Relaxed crystal structures

RuAs3 (Im-3), relaxed in r2SCAN:
{"group": "Im-3", "cell": {"a": 8.513}, "sites": [["Ru", "8c", 0.25, 0.25, 0.25], ["As", "24g", 0, 0.1461, 0.3487]]}

PdP3 (Im-3), relaxed in PBEsol:
{"group": "Im-3", "cell": {"a": 8.11}, "sites": [["Pd", "8c", 0.25, 0.25, 0.25], ["P", "24g", 0, 0.1367, 0.363]]}

RuBi3 (Im-3), relaxed in r2SCAN:
{"group": "Im-3", "cell": {"a": 9.712}, "sites": [["Ru", "8c", 0.25, 0.25, 0.25], ["Bi", "24g", 0, 0.1588, 0.3314]]}

OsSb3 (Im-3), relaxed in r2SCAN:
{"group": "Im-3", "cell": {"a": 9.367}, "sites": [["Os", "8c", 0.25, 0.25, 0.25], ["Sb", "24g", 0, 0.1539, 0.3346]]}

AuSn3 (Im-3), relaxed in r2SCAN:
{"group": "Im-3", "cell": {"a": 9.623}, "sites": [["Au", "8c", 0.25, 0.25, 0.25], ["Sn", "24g", 0, 0.1526, 0.3464]]}

NiGe3 (Im-3), relaxed in PBEsol:
{"group": "Im-3", "cell": {"a": 8.266}, "sites": [["Ni", "8c", 0.25, 0.25, 0.25], ["Ge", "24g", 0, 0.1557, 0.3367]]}

OsAs3 (Im-3), relaxed in r2SCAN:
{"group": "Im-3", "cell": {"a": 8.551}, "sites": [["Os", "8c", 0.25, 0.25, 0.25], ["As", "24g", 0, 0.1448, 0.3435]]}

CuP3 (Im-3), relaxed in r2SCAN:
{"group": "Im-3", "cell": {"a": 8.076}, "sites": [["Cu", "8c", 0.25, 0.25, 0.25], ["P", "24g", 0, 0.1356, 0.3626]]}

OsSb3 (Im-3), relaxed in PBEsol:
{"group": "Im-3", "cell": {"a": 9.31}, "sites": [["Os", "8c", 0.25, 0.25, 0.25], ["Sb", "24g", 0, 0.155, 0.3362]]}
